Relaxed structures from a DFT study of vanadium (V, which isn't a vacancy) on B's site in BN (F-43m)

They can include metastable forms and reference structures, such as a clean host or a free molecule. Learned potentials proposed many of the starting structures, and made any amorphous part.

A periodic cell (B127N128V, charge -1, net moment 3 μB), relaxed in DD-r2SCAN (22.4% exact exchange):
256
Lattice="-7.1836 7.1836 7.1836 7.1836 -7.1836 7.1836 7.1836 7.1836 -7.1836" pbc="T T T"
B 7.225 5.36 -5.353
B 5.359 7.226 -5.353
N 4.495 4.496 -4.495
N 6.291 6.292 -4.484
N 8.091 4.45 -4.449
N 4.45 8.092 -4.449
B 3.6 3.601 -3.599
B 7.191 3.578 -3.577
B 5.394 5.395 -3.595
B 3.578 7.191 -3.577
N 4.502 2.703 -2.702
N 8.083 2.683 -2.682
N 2.703 4.503 -2.702
N 6.29 4.491 -2.692
N 4.49 6.291 -2.692
N 2.683 8.083 -2.682
B 3.607 1.811 -1.804
B 7.185 1.792 -1.791
B 10.779 1.79 -1.79
B 1.811 3.608 -1.804
B 5.395 3.599 -1.798
B 8.982 3.587 -1.789
B 3.598 5.395 -1.798
B 7.187 5.389 -1.796
B 1.792 7.186 -1.791
B 5.388 7.187 -1.796
B 3.586 8.983 -1.789
B 1.79 10.779 -1.79
N 1.064 1.065 -1.047
N 4.494 0.902 -0.901
N 8.081 0.896 -0.895
N 2.737 2.738 -0.904
N 6.288 2.695 -0.898
N 9.876 2.694 -0.894
N 0.902 4.495 -0.901
N 4.503 4.504 -0.9
N 8.082 4.49 -0.896
N 2.694 6.288 -0.898
N 6.288 6.289 -0.897
N 0.895 8.082 -0.895
N 4.489 8.082 -0.896
N 2.693 9.876 -0.894
B 3.591 0.003 0.003
B 7.183 0 0
B 1.821 1.821 -0.024
B 5.387 1.796 -0.002
B 8.98 1.796 0.002
B 0.003 3.592 0.003
B 3.607 3.608 -0.008
B 7.184 3.592 0
B 1.796 5.388 -0.002
B 5.392 5.393 -0.002
B -0.001 7.184 0
B 3.591 7.184 0
B 1.795 8.981 0.002
N 4.494 -0.901 0.903
N 8.081 -0.896 0.896
N 2.705 0.897 0.897
N 6.286 0.894 0.895
N 9.874 0.901 0.901
N 0.896 2.706 0.897
N 4.493 2.694 0.893
N 8.081 2.693 0.897
N -0.902 4.495 0.903
N 2.694 4.494 0.893
N 6.286 4.49 0.896
N 0.894 6.287 0.895
N 4.489 6.287 0.896
N -0.896 8.082 0.896
N 2.693 8.081 0.897
N 0.9 9.875 0.901
N 1.064 -1.047 1.065
N -1.047 1.065 1.065
B 3.607 -1.805 1.812
B 7.185 -1.792 1.792
B 10.779 -1.791 1.791
B 1.82 -0.024 1.821
B 5.387 -0.003 1.796
B 8.98 0.002 1.796
B -0.025 1.821 1.821
B 3.59 1.79 1.79
B 7.182 1.789 1.789
B 10.76 1.808 1.808
B -1.805 3.608 1.812
B 1.789 3.591 1.79
B 5.385 3.584 1.787
B 8.974 3.597 1.798
B -0.003 5.388 1.796
B 3.584 5.385 1.787
B 7.181 5.387 1.796
B -1.792 7.186 1.792
B 1.789 7.182 1.789
B 5.387 7.182 1.796
B 0.001 8.981 1.796
B 3.597 8.974 1.798
B -1.791 10.779 1.791
B 1.807 10.761 1.808
N 4.502 -2.702 2.704
N 8.083 -2.682 2.683
N 2.737 -0.905 2.738
N 6.288 -0.898 2.695
N 9.876 -0.894 2.694
N 0.896 0.897 2.706
N 4.493 0.893 2.695
N 8.081 0.897 2.694
N -0.905 2.738 2.738
N 2.688 2.689 2.689
N 6.284 2.677 2.678
N 9.866 2.702 2.702
N -2.703 4.503 2.704
N 0.893 4.494 2.695
N 4.479 4.479 2.678
N 8.078 4.489 2.691
N -0.899 6.288 2.695
N 2.677 6.285 2.678
N 6.281 6.281 2.689
N -2.683 8.083 2.683
N 0.897 8.081 2.694
N 4.488 8.078 2.691
N -0.895 9.876 2.694
N 2.702 9.866 2.702
B 3.6 -3.599 3.601
B 7.191 -3.577 3.579
B 1.811 -1.805 3.608
B 5.394 -1.798 3.599
B 8.982 -1.789 3.587
B 0.003 0.003 3.592
B 3.607 -0.008 3.608
B 7.184 0 3.592
B -1.805 1.811 3.608
B 1.789 1.79 3.591
B 5.385 1.787 3.585
B 8.974 1.798 3.598
B -3.6 3.6 3.601
B -0.009 3.608 3.608
B 3.581 3.581 3.582
B 7.175 3.569 3.57
B -1.799 5.395 3.599
B 1.786 5.385 3.585
B 5.37 5.371 3.569
B -3.578 7.191 3.579
B -0.001 7.184 3.592
B 3.569 7.176 3.57
B 7.182 7.183 3.594
B -1.79 8.983 3.587
B 1.797 8.974 3.598
N 6.274 4.434 4.434
N 4.434 6.274 4.434
N 4.495 -4.495 4.496
N 8.091 -4.449 4.451
N 2.703 -2.702 4.503
N 6.29 -2.692 4.491
N 0.902 -0.901 4.495
N 4.503 -0.9 4.504
N 8.082 -0.896 4.49
N -0.902 0.902 4.495
N 2.694 0.893 4.494
N 6.286 0.896 4.49
N -2.703 2.703 4.503
N 0.893 2.694 4.494
N 4.479 2.677 4.479
N 8.078 2.69 4.489
N -4.496 4.496 4.496
N -0.9 4.503 4.504
N 2.677 4.479 4.479
N -2.693 6.291 4.491
N 0.895 6.287 4.49
N 8.074 6.288 4.486
N -4.45 8.092 4.451
N -0.897 8.082 4.49
N 2.69 8.078 4.489
N 6.288 8.075 4.486
B 7.141 5.338 5.339
B 5.338 7.141 5.339
B 7.226 -5.353 5.36
B 5.394 -3.595 5.395
B 3.598 -1.798 5.395
B 7.187 -1.796 5.389
B 1.796 -0.003 5.388
B 5.392 -0.003 5.393
B -0.003 1.796 5.388
B 3.584 1.787 5.385
B 7.181 1.795 5.387
B -1.799 3.599 5.395
B 1.786 3.584 5.385
B 5.37 3.569 5.371
B -3.596 5.395 5.395
B -0.003 5.393 5.393
B 3.568 5.371 5.371
B -5.354 7.226 5.36
B -1.797 7.187 5.389
B 1.795 7.182 5.387
N 6.071 6.071 6.072
N 6.291 -4.484 6.292
N 4.49 -2.692 6.291
N 2.694 -0.898 6.288
N 6.288 -0.898 6.289
N 0.894 0.894 6.287
N 4.489 0.896 6.287
N -0.899 2.695 6.288
N 2.677 2.677 6.285
N 6.281 2.689 6.282
N 4.433 4.434 6.275
N -2.693 4.491 6.291
N 0.895 4.49 6.287
N 8.074 4.486 6.288
N -4.485 6.292 6.292
N -0.898 6.289 6.289
N 2.688 6.281 6.282
N 4.486 8.075 6.288
B 5.338 5.338 7.142
V 7.131 7.132 7.131
B 5.359 -5.353 7.226
B 3.578 -3.577 7.192
B 1.792 -1.792 7.186
B 5.388 -1.796 7.187
B -0.001 0 7.184
B 3.591 0 7.185
B -1.792 1.792 7.186
B 1.789 1.789 7.182
B 5.387 1.795 7.182
B -3.578 3.578 7.192
B -0.001 3.592 7.185
B 3.569 3.569 7.176
B 7.182 3.593 7.183
B -5.354 5.36 7.226
B -1.797 5.389 7.187
B 1.795 5.387 7.182
B 3.593 7.183 7.183
N 4.45 -4.449 8.092
N 2.683 -2.682 8.084
N 0.895 -0.896 8.082
N 4.489 -0.896 8.083
N -0.896 0.896 8.082
N 2.693 0.897 8.081
N -2.683 2.683 8.084
N 0.897 2.693 8.081
N 4.488 2.69 8.079
N -4.45 4.45 8.092
N -0.897 4.49 8.083
N 2.69 4.489 8.079
N 6.288 4.486 8.075
N 4.485 6.288 8.075
B 3.586 -1.789 8.983
B 1.795 0.002 8.981
B 0.001 1.796 8.981
B 3.597 1.798 8.974
B -1.79 3.587 8.983
B 1.797 3.597 8.974
N 2.693 -0.894 9.877
N 0.9 0.901 9.875
N -0.895 2.694 9.877
N 2.702 2.702 9.867
B 1.79 -1.791 10.78
B -1.791 1.79 10.78
B 1.808 1.808 10.761

A periodic cell (B127N128V, charge +1, net moment 1 μB), relaxed in r2SCAN:
256
Lattice="-7.2192 7.2192 7.2192 7.2192 -7.2192 7.2192 7.2192 7.2192 -7.2192" pbc="T T T"
B 7.222 5.365 -5.357
B 5.363 7.223 -5.357
N 4.51 4.511 -4.51
N 8.123 4.483 -4.48
N 6.313 6.314 -4.498
N 4.482 8.124 -4.48
B 3.609 3.61 -3.61
B 7.217 3.593 -3.591
B 5.407 5.408 -3.596
B 3.592 7.218 -3.591
N 4.515 2.709 -2.709
N 8.119 2.699 -2.699
N 6.315 4.509 -2.701
N 4.508 6.316 -2.701
N 2.698 8.12 -2.699
B 7.218 1.8 -1.8
B 10.82 1.81 -1.81
B 5.415 3.61 -1.801
B 9.021 3.607 -1.8
B 3.608 5.416 -1.801
B 7.217 5.413 -1.799
B 1.799 7.219 -1.8
B 5.412 7.218 -1.799
B 3.606 9.022 -1.8
N 4.512 0.903 -0.903
N 8.12 0.901 -0.901
N 2.728 2.729 -0.907
N 6.315 2.705 -0.9
N 9.924 2.707 -0.902
N 4.515 4.516 -0.9
N 8.12 4.511 -0.901
N 2.704 6.316 -0.9
N 6.316 6.317 -0.9
N 0.899 8.121 -0.901
N 4.51 8.121 -0.901
N 2.706 9.925 -0.902
V -0.001 0 0
B 3.617 0 0
B 7.218 0 0
B 10.819 0 0
B 1.847 1.848 -0.003
B 5.416 1.804 0.001
B 9.02 1.804 0
B -0.001 3.618 0
B 3.621 3.622 0.001
B 7.218 3.608 0
B 1.803 5.417 0.001
B 5.416 5.417 0.001
B -0.001 7.219 0
B 3.607 7.219 0
B 1.803 9.021 0
B -0.001 10.82 0
N 4.512 -0.903 0.904
N 8.12 -0.901 0.901
N 11.728 -0.901 0.904
N 2.708 0.901 0.904
N 6.316 0.901 0.901
N 9.924 0.903 0.904
N 0.9 2.71 0.904
N 4.513 2.707 0.902
N 8.121 2.705 0.901
N -0.904 4.513 0.904
N 2.706 4.514 0.902
N 6.316 4.511 0.902
N 0.899 6.317 0.901
N 4.51 6.317 0.902
N -0.902 8.121 0.901
N 2.704 8.122 0.901
N 0.901 9.926 0.904
N -0.903 11.729 0.904
N 1.02 -1.021 1.048
N -1.022 1.021 1.048
B 3.624 -1.81 1.814
B 7.218 -1.8 1.801
B 10.82 -1.81 1.811
B 5.416 0.001 1.806
B 9.02 -0.001 1.806
B 3.617 1.81 1.811
B 7.218 1.8 1.801
B 10.812 1.809 1.814
B -1.811 3.625 1.814
B 1.809 3.618 1.811
B 5.415 3.607 1.801
B 9.021 3.61 1.801
B 0 5.417 1.806
B 3.606 5.416 1.801
B 7.219 5.413 1.8
B -1.801 7.219 1.801
B 1.799 7.22 1.801
B 5.412 7.22 1.8
B -0.002 9.021 1.806
B 3.608 9.022 1.801
B -1.811 10.821 1.811
B 1.808 10.813 1.814
B 1.854 -0.004 1.862
B -0.005 1.855 1.862
N 4.515 -2.709 2.71
N 8.119 -2.699 2.699
N 2.735 -0.905 2.74
N 6.316 -0.901 2.707
N 9.922 -0.903 2.71
N 0.904 0.905 2.721
N 4.514 0.903 2.71
N 8.12 0.901 2.707
N -0.906 2.736 2.74
N 2.707 2.708 2.709
N 6.317 2.699 2.699
N 9.921 2.709 2.71
N -2.71 4.516 2.71
N 0.901 4.515 2.71
N 4.508 4.509 2.701
N 8.121 4.509 2.701
N -0.902 6.317 2.707
N 2.698 6.318 2.699
N 6.314 6.315 2.702
N -2.7 8.12 2.699
N 0.9 8.122 2.707
N 4.508 8.123 2.701
N -0.904 9.924 2.71
N 2.708 9.922 2.71
B 3.609 -3.61 3.611
B 1.811 -1.812 3.631
B 5.416 -1.802 3.612
B 9.02 -1.802 3.608
B -0.001 0 3.626
B 3.625 0.001 3.628
B 7.218 0 3.61
B -1.813 1.812 3.631
B 1.81 1.811 3.623
B 5.416 1.802 3.608
B 9.02 1.802 3.612
B -3.611 3.61 3.611
B 0 3.626 3.628
B 3.608 3.609 3.609
B 7.219 3.593 3.592
B -1.803 5.417 3.612
B 1.801 5.417 3.608
B 5.406 5.407 3.589
B -0.001 7.219 3.61
B 3.592 7.22 3.592
B -1.803 9.021 3.608
B 1.801 9.021 3.612
N 4.51 -4.511 4.511
N 2.709 -2.71 4.519
N 6.316 -2.704 4.51
N 9.927 -2.703 4.51
N 0.903 -0.904 4.518
N 4.519 -0.901 4.521
N 8.119 -0.902 4.513
N -0.905 0.904 4.518
N 2.709 0.903 4.519
N 6.317 0.902 4.513
N -2.711 2.71 4.519
N 0.902 2.71 4.519
N 4.509 2.703 4.51
N 8.121 2.704 4.51
N -0.902 4.52 4.521
N 2.702 4.51 4.51
N 6.313 4.483 4.48
N -2.706 6.317 4.51
N 0.901 6.318 4.513
N 4.482 6.314 4.48
N -0.904 8.12 4.513
N 2.703 8.122 4.51
B 5.408 -3.601 5.409
B 9.028 -3.594 5.406
B 3.611 -1.803 5.419
B 7.217 -1.802 5.414
B 1.805 0.001 5.42
B 5.418 0 5.419
B 0 1.806 5.42
B 3.608 1.803 5.418
B 7.219 1.802 5.414
B -1.804 3.612 5.419
B 1.802 3.61 5.418
B 5.409 3.594 5.406
B 9.028 3.601 5.409
B -3.603 5.409 5.409
B -0.001 5.419 5.419
B 3.593 5.41 5.406
B 7.214 5.365 5.358
B -1.803 7.218 5.414
B 1.801 7.22 5.414
B 5.363 7.215 5.358
B -3.595 9.029 5.406
N 6.197 6.198 6.172
N 6.317 -4.51 6.316
N 4.511 -2.706 6.317
N 8.121 -2.706 6.316
N 2.707 -0.902 6.318
N 6.317 -0.902 6.319
N 0.901 0.902 6.319
N 4.513 0.903 6.319
N -0.903 2.708 6.318
N 2.702 2.703 6.319
N 6.315 2.706 6.316
N -2.707 4.512 6.317
N 0.902 4.514 6.319
N 4.489 4.49 6.313
N 8.119 4.51 6.316
N -4.511 6.318 6.316
N -0.903 6.319 6.319
N 2.705 6.317 6.316
N 4.508 8.121 6.316
B 5.37 -5.371 7.223
B 3.596 -3.597 7.219
B 1.801 -1.802 7.219
B 5.414 -1.802 7.219
B -0.001 0 7.22
B 3.61 0 7.22
B -1.804 1.802 7.219
B 1.801 1.802 7.22
B 5.414 1.802 7.22
B -3.598 3.597 7.219
B -0.001 3.611 7.22
B 3.596 3.597 7.22
B -5.372 5.371 7.223
B -1.803 5.415 7.219
B 1.801 5.415 7.22
B 5.37 5.371 7.216
N 4.489 -4.49 8.126
N 2.702 -2.703 8.12
N 0.901 -0.902 8.12
N 4.513 -0.903 8.12
N -0.903 0.902 8.12
N 2.707 0.902 8.121
N -2.704 2.703 8.12
N 0.901 2.708 8.121
N 4.511 2.705 8.122
N -4.491 4.49 8.126
N -0.904 4.514 8.12
N 2.704 4.512 8.122
B 3.608 -1.803 9.021
B 1.805 -0.001 9.019
B -0.002 1.806 9.019
B 3.611 1.803 9.02
B -1.804 3.61 9.021
B 1.802 3.612 9.02
N 2.709 -0.903 9.92
N 0.903 0.904 9.921
N -0.904 2.71 9.92
N 2.709 2.71 9.92
B 1.81 -1.811 10.816
B -0.001 0 10.813
B 3.625 -0.001 10.811
B -1.812 1.811 10.816
B 1.811 1.812 10.808
B -0.002 3.626 10.811
N 2.707 -2.708 11.73
N 0.904 -0.905 11.718
N -0.906 0.905 11.718
N 2.735 0.905 11.699
N 0.904 2.736 11.699
B 1.854 0.004 12.577
B 0.003 1.855 12.577
N 1.02 1.021 13.391

A periodic cell (B127N128V, net moment 2 μB), relaxed in r2SCAN:
256
Lattice="-7.2192 7.2192 7.2192 7.2192 -7.2192 7.2192 7.2192 7.2192 -7.2192" pbc="T T T"
B 7.244 5.372 -5.372
B 5.371 7.245 -5.372
N 4.514 4.515 -4.515
N 8.128 4.475 -4.475
N 6.318 6.319 -4.507
N 4.474 8.129 -4.475
B 3.614 3.615 -3.614
B 7.222 3.594 -3.593
B 5.414 5.415 -3.607
B 3.592 7.224 -3.593
N 4.521 2.714 -2.713
N 8.121 2.697 -2.697
N 2.712 4.522 -2.713
N 6.318 4.511 -2.704
N 4.51 6.319 -2.704
N 2.696 8.122 -2.697
B 3.627 1.816 -1.815
B 7.219 1.801 -1.8
B 10.826 1.804 -1.803
B 1.814 3.628 -1.815
B 5.419 3.614 -1.805
B 9.023 3.605 -1.799
B 3.613 5.42 -1.805
B 7.219 5.414 -1.803
B 1.799 7.22 -1.8
B 5.413 7.22 -1.803
B 3.604 9.024 -1.799
B 1.803 10.827 -1.803
N 1.052 1.053 -1.052
N 4.514 0.905 -0.904
N 8.12 0.9 -0.9
N 11.726 0.9 -0.899
N 2.743 2.744 -0.909
N 6.317 2.707 -0.901
N 9.923 2.708 -0.9
N 0.904 4.515 -0.904
N 4.521 4.522 -0.902
N 8.12 4.512 -0.901
N 2.706 6.318 -0.901
N 6.318 6.319 -0.902
N 0.899 8.121 -0.9
N 4.511 8.121 -0.901
N 2.707 9.924 -0.9
N 0.899 11.727 -0.899
V -0.001 0 0.001
B 3.612 0 0
B 7.218 0 0
B 10.824 0 0
B 1.846 1.847 -0.026
B 5.415 1.805 -0.001
B 9.021 1.805 0.002
B -0.001 3.614 0
B 3.624 3.626 -0.004
B 7.218 3.61 0
B 1.804 5.416 -0.001
B 5.418 5.419 -0.001
B -0.001 7.219 0
B 3.608 7.219 0
B 1.804 9.022 0.002
B -0.001 10.825 0
N 4.514 -0.905 0.905
N 8.12 -0.9 0.901
N 11.726 -0.9 0.9
N 2.71 0.9 0.9
N 6.316 0.9 0.901
N 9.922 0.905 0.905
N 0.899 2.712 0.9
N 4.513 2.708 0.9
N 8.119 2.707 0.902
N -0.906 4.515 0.905
N 2.707 4.515 0.9
N 6.316 4.512 0.902
N 0.899 6.317 0.901
N 4.511 6.317 0.902
N -0.901 8.121 0.901
N 2.706 8.121 0.902
N 0.904 9.923 0.905
N -0.901 11.727 0.9
N 1.052 -1.053 1.053
N -1.054 1.053 1.053
B 3.627 -1.816 1.816
B 7.219 -1.801 1.801
B 10.826 -1.804 1.804
B 1.846 -0.026 1.848
B 5.415 -0.001 1.805
B 9.021 0.001 1.805
B -0.027 1.847 1.848
B 3.61 1.804 1.804
B 7.217 1.801 1.801
B 10.809 1.816 1.816
B -1.817 3.628 1.816
B 1.803 3.611 1.804
B 5.413 3.605 1.8
B 9.017 3.614 1.806
B -0.002 5.416 1.805
B 3.604 5.414 1.8
B 7.217 5.414 1.804
B -1.802 7.22 1.801
B 1.799 7.218 1.801
B 5.413 7.218 1.804
B 0 9.022 1.805
B 3.613 9.018 1.806
B -1.805 10.827 1.804
B 1.814 10.811 1.816
N 4.521 -2.714 2.714
N 8.121 -2.697 2.697
N 2.743 -0.91 2.744
N 6.317 -0.902 2.708
N 9.923 -0.9 2.708
N 0.899 0.9 2.712
N 4.513 0.9 2.708
N 8.119 0.902 2.708
N -0.911 2.744 2.744
N 2.703 2.704 2.705
N 6.315 2.697 2.697
N 9.915 2.714 2.714
N -2.715 4.522 2.714
N 0.899 4.515 2.708
N 4.505 4.506 2.698
N 8.118 4.511 2.705
N -0.903 6.318 2.708
N 2.696 6.316 2.697
N 6.313 6.314 2.704
N -2.698 8.122 2.697
N 0.901 8.121 2.708
N 4.51 8.119 2.705
N -0.901 9.924 2.708
N 2.712 9.917 2.714
B 3.614 -3.615 3.615
B 7.222 -3.594 3.594
B 1.814 -1.816 3.628
B 5.419 -1.805 3.614
B 9.023 -1.799 3.606
B -0.001 0 3.614
B 3.624 -0.004 3.626
B 7.218 0 3.61
B -1.817 1.816 3.628
B 1.803 1.804 3.612
B 5.413 1.799 3.606
B 9.017 1.805 3.614
B -3.616 3.615 3.615
B -0.005 3.626 3.626
B 3.603 3.604 3.605
B 7.214 3.594 3.594
B -1.806 5.42 3.614
B 1.798 5.414 3.606
B 5.402 5.404 3.592
B -3.595 7.224 3.594
B -0.001 7.219 3.61
B 3.592 7.215 3.594
B -1.8 9.024 3.606
B 1.804 9.018 3.614
N 4.514 -4.515 4.515
N 8.128 -4.475 4.476
N 2.712 -2.714 4.522
N 6.318 -2.705 4.512
N 0.904 -0.905 4.516
N 4.521 -0.903 4.523
N 8.12 -0.901 4.512
N -0.906 0.905 4.516
N 2.707 0.9 4.515
N 6.316 0.901 4.512
N -2.715 2.714 4.522
N 0.899 2.708 4.515
N 4.505 2.697 4.506
N 8.118 2.705 4.512
N -4.516 4.515 4.515
N -0.904 4.522 4.523
N 2.696 4.506 4.506
N 6.309 4.475 4.476
N -2.706 6.319 4.512
N 0.9 6.317 4.512
N 4.474 6.31 4.476
N -4.476 8.129 4.476
N -0.902 8.121 4.512
N 2.703 8.119 4.512
B 7.244 -5.372 5.373
B 5.414 -3.608 5.416
B 3.613 -1.805 5.42
B 7.219 -1.803 5.415
B 1.804 -0.001 5.416
B 5.418 -0.001 5.419
B -0.002 1.805 5.416
B 3.604 1.799 5.415
B 7.217 1.803 5.415
B -1.806 3.614 5.42
B 1.798 3.605 5.415
B 5.402 3.591 5.404
B -3.609 5.415 5.416
B -0.002 5.419 5.419
B 3.59 5.404 5.404
B 7.192 5.372 5.373
B -5.373 7.245 5.373
B -1.804 7.22 5.415
B 1.802 7.218 5.415
B 5.371 7.193 5.373
N 6.165 6.167 6.167
N 6.318 -4.508 6.32
N 4.51 -2.705 6.32
N 2.706 -0.902 6.318
N 6.318 -0.902 6.319
N 0.899 0.9 6.318
N 4.511 0.901 6.318
N -0.903 2.707 6.318
N 2.696 2.697 6.317
N 6.313 2.704 6.315
N -2.706 4.511 6.32
N 0.9 4.512 6.318
N 4.474 4.475 6.31
N -4.509 6.319 6.32
N -0.903 6.319 6.319
N 2.703 6.314 6.315
B 5.371 -5.372 7.246
B 3.592 -3.594 7.224
B 1.799 -1.801 7.221
B 5.413 -1.803 7.221
B -0.001 0 7.22
B 3.608 0 7.22
B -1.802 1.801 7.221
B 1.799 1.801 7.218
B 5.413 1.803 7.218
B -3.595 3.594 7.224
B -0.001 3.61 7.22
B 3.592 3.594 7.215
B -5.373 5.372 7.246
B -1.804 5.414 7.221
B 1.802 5.414 7.218
B 5.371 5.372 7.193
N 4.474 -4.475 8.129
N 2.696 -2.697 8.122
N 0.899 -0.9 8.122
N 4.511 -0.901 8.122
N -0.901 0.9 8.122
N 2.706 0.902 8.121
N -2.698 2.697 8.122
N 0.901 2.707 8.121
N 4.51 2.705 8.12
N -4.476 4.475 8.129
N -0.902 4.512 8.122
N 2.703 4.511 8.12
B 3.604 -1.799 9.025
B 1.804 0.001 9.023
B 0 1.805 9.023
B 3.613 1.805 9.019
B -1.8 3.605 9.025
B 1.804 3.614 9.019
N 2.707 -0.9 9.924
N 0.904 0.905 9.924
N -0.901 2.708 9.924
N 2.712 2.714 9.917
B 1.803 -1.804 10.827
B -0.001 0 10.825
B -1.805 1.804 10.827
B 1.814 1.816 10.811
N 0.899 -0.9 11.727
N -0.901 0.9 11.727
